Relaxed structures: Pm-3m Sc3InN(100) on Pca21 PtGeSe(010)

2 cells of Sc3InN(100) on 1 of PtGeSe(010), with [01-1] along [001]; the film is strained by −4.1% and −4.6% in the plane and +3.3% along its normal. The learned potential PET-MAD placed the film on the substrate, for up to three pairs of terminations. DFT then relaxed up to 6 Å on each side of the interface, with the rest of the substrate held and the rest of the film rigid, and the same atoms of each slab alone.

The interface (16 Ge, 6 In, 6 N, 16 Pt, 18 Sc and 16 Se atoms), relaxed in r2SCAN+rVV10:
78
Lattice="6.0099 0 0 0 6.0374 0 0 0 50.4" pbc="T T F"
Se 0.707 3.715 6.983
Se 3.711 5.343 6.985
Pt 2.983 3.028 7.862
Pt 5.991 6.031 7.86
Ge 2.283 0.704 8.397
Ge 5.288 2.317 8.396
Ge 2.249 3.743 10.042
Ge 5.253 5.313 10.038
Pt 6.002 3.059 10.695
Pt 2.996 5.999 10.695
Se 0.676 0.713 11.439
Se 3.685 2.306 11.441
Se 0.693 3.721 13.117
Se 3.698 5.335 13.117
Pt 0.022 0.053 13.868
Pt 3.027 2.965 13.868
Ge 2.297 0.715 14.569
Ge 5.302 2.304 14.569
Ge 2.297 3.734 16.094
Ge 5.302 5.322 16.094
Pt 0.022 3.072 16.795
Pt 3.027 5.984 16.795
Se 0.693 0.702 17.547
Se 3.698 2.316 17.547
Se 0.693 3.721 19.209
Se 3.698 5.335 19.209
Pt 0.022 0.053 19.961
Pt 3.027 2.965 19.961
Ge 2.297 0.715 20.662
Ge 5.302 2.304 20.662
Ge 2.297 3.734 22.187
Ge 5.302 5.322 22.187
Pt 0.022 3.072 22.888
Pt 3.027 5.984 22.888
Se 0.693 0.702 23.639
Se 3.698 2.316 23.639
Se 0.621 3.727 25.309
Se 3.627 5.331 25.31
Pt 5.947 0.074 26.067
Pt 2.942 2.947 26.066
Ge 2.196 0.708 26.765
Ge 5.201 2.313 26.766
Ge 2.155 3.59 28.276
Ge 5.162 5.474 28.278
Pt 5.877 3.238 28.885
Pt 2.871 5.824 28.886
Se 1.365 0.091 30.973
Se 4.369 2.959 30.974
Sc 5.87 4.529 32.53
Sc 2.864 4.56 32.53
Sc 2.875 1.531 32.617
Sc 5.88 1.519 32.616
N 4.373 0.002 32.885
N 1.368 3.049 32.885
In 1.361 0.019 35.023
In 4.366 3.032 35.023
Sc 1.362 3.052 34.991
Sc 4.367 6.037 34.991
N 4.366 0.016 37.293
Sc 2.863 1.526 37.293
Sc 5.868 1.526 37.293
N 1.361 3.035 37.293
Sc 2.863 4.544 37.293
Sc 5.868 4.544 37.293
In 1.362 0.015 39.55
Sc 4.368 0.017 39.576
Sc 1.363 3.036 39.576
In 4.367 3.034 39.55
N 4.367 0.013 41.839
N 1.362 3.031 41.839
Sc 2.865 1.523 41.873
Sc 5.869 1.523 41.874
Sc 2.864 4.542 41.874
Sc 5.87 4.541 41.873
In 1.359 0.015 44.056
Sc 4.364 0.016 44.125
Sc 1.359 3.035 44.125
In 4.364 3.033 44.056

The strained slab of Pm-3m Sc3InN(100) alone (6 In, 6 N and 18 Sc atoms), relaxed in r2SCAN+rVV10:
30
Lattice="6.0099 0 0 0 6.0374 0 0 0 25.6" pbc="T T F"
Sc 2.298 1.512 7.104
Sc 5.303 1.524 7.109
Sc 2.309 4.531 7.106
Sc 5.315 4.543 7.106
N 3.806 0.009 7.282
N 0.802 3.028 7.281
In 0.8 0.007 9.455
Sc 3.805 0.007 9.469
Sc 0.801 3.026 9.468
In 3.806 3.026 9.455
N 3.806 0.007 11.746
Sc 2.303 1.517 11.746
Sc 5.308 1.517 11.746
N 0.801 3.026 11.746
Sc 2.303 4.535 11.746
Sc 5.308 4.535 11.746
In 0.802 0.006 14.003
Sc 3.809 0.008 14.029
Sc 0.804 3.027 14.029
In 3.807 3.025 14.003
N 3.807 0.004 16.292
Sc 2.305 1.514 16.326
Sc 5.309 1.514 16.326
N 0.802 3.022 16.292
Sc 2.304 4.533 16.326
Sc 5.31 4.532 16.326
In 0.799 0.006 18.508
In 3.804 3.025 18.508
Sc 3.805 0.007 18.577
Sc 0.8 3.026 18.577

The interface (16 Ge, 6 In, 6 N, 16 Pt, 18 Sc and 16 Se atoms), relaxed in r2SCAN+rVV10:
78
Lattice="6.0099 0 0 0 6.0374 0 0 0 50.4" pbc="T T F"
Se 0.707 3.715 7.05
Se 3.711 5.343 7.052
Pt 2.983 3.028 7.929
Pt 5.991 6.031 7.927
Ge 2.283 0.704 8.464
Ge 5.288 2.317 8.463
Ge 2.249 3.743 10.108
Ge 5.253 5.313 10.105
Pt 6.002 3.059 10.762
Pt 2.996 5.999 10.762
Se 0.676 0.713 11.506
Se 3.685 2.306 11.508
Se 0.693 3.721 13.184
Se 3.698 5.335 13.184
Pt 0.022 0.053 13.935
Pt 3.027 2.965 13.935
Ge 2.297 0.715 14.636
Ge 5.302 2.304 14.636
Ge 2.297 3.734 16.161
Ge 5.302 5.322 16.161
Pt 0.022 3.072 16.862
Pt 3.027 5.984 16.862
Se 0.693 0.702 17.614
Se 3.698 2.316 17.614
Se 0.693 3.721 19.276
Se 3.698 5.335 19.276
Pt 0.022 0.053 20.028
Pt 3.027 2.965 20.028
Ge 2.297 0.715 20.729
Ge 5.302 2.304 20.729
Ge 2.297 3.734 22.254
Ge 5.302 5.322 22.254
Pt 0.022 3.072 22.955
Pt 3.027 5.984 22.955
Se 0.693 0.702 23.706
Se 3.698 2.316 23.706
Se 0.659 3.724 25.358
Se 3.664 5.333 25.358
Pt 5.975 0.044 26.107
Pt 2.969 2.975 26.106
Ge 2.245 0.722 26.781
Ge 5.25 2.297 26.78
Ge 2.196 3.762 28.355
Ge 5.203 5.292 28.354
Pt 5.959 3.079 29.059
Pt 2.954 5.974 29.057
Se 0.636 0.734 29.678
Se 3.641 2.281 29.666
Sc 2.44 2.999 31.883
Sc 5.455 5.927 31.868
In 5.499 2.981 32.08
In 2.504 5.951 32.072
Sc 0.974 1.44 34.195
Sc 3.98 1.456 34.19
Sc 0.982 4.48 34.23
Sc 3.986 4.456 34.23
N 2.469 2.957 34.272
N 5.475 5.976 34.27
Sc 2.464 2.95 36.499
In 5.472 2.959 36.52
In 2.467 5.974 36.52
Sc 5.469 5.983 36.499
Sc 0.962 1.448 38.782
Sc 3.967 1.448 38.782
N 2.464 2.957 38.782
Sc 0.962 4.467 38.782
Sc 3.967 4.467 38.782
N 5.469 5.976 38.782
Sc 2.466 2.958 41.069
In 5.472 2.957 41.086
In 2.467 5.976 41.086
Sc 5.471 5.976 41.069
N 2.462 2.953 43.271
N 5.467 5.972 43.271
Sc 0.961 1.444 43.456
Sc 3.963 1.443 43.46
Sc 0.958 4.462 43.46
Sc 3.966 4.462 43.456

The strained slab of Pm-3m Sc3InN(100) alone (6 In, 6 N and 18 Sc atoms), relaxed in r2SCAN+rVV10:
30
Lattice="6.0099 0 0 0 6.0374 0 0 0 25.6" pbc="T T F"
Sc 2.199 2.965 7.031
Sc 5.204 5.984 7.031
In 5.205 2.965 7.147
In 2.2 5.984 7.147
Sc 0.698 1.456 9.304
Sc 3.703 1.457 9.304
N 2.2 2.965 9.333
Sc 0.697 4.474 9.304
Sc 3.701 4.475 9.304
N 5.205 5.984 9.333
Sc 2.199 2.965 11.595
In 5.205 2.965 11.618
In 2.2 5.984 11.618
Sc 5.204 5.984 11.595
Sc 0.697 1.456 13.879
Sc 3.702 1.456 13.879
N 2.2 2.966 13.879
Sc 0.697 4.475 13.879
Sc 3.702 4.475 13.879
N 5.205 5.984 13.879
Sc 2.201 2.966 16.167
In 5.207 2.966 16.184
In 2.202 5.984 16.184
Sc 5.206 5.985 16.167
N 2.197 2.961 18.368
N 5.202 5.98 18.368
Sc 0.696 1.452 18.553
Sc 3.698 1.452 18.557
Sc 0.693 4.471 18.557
Sc 3.701 4.471 18.553
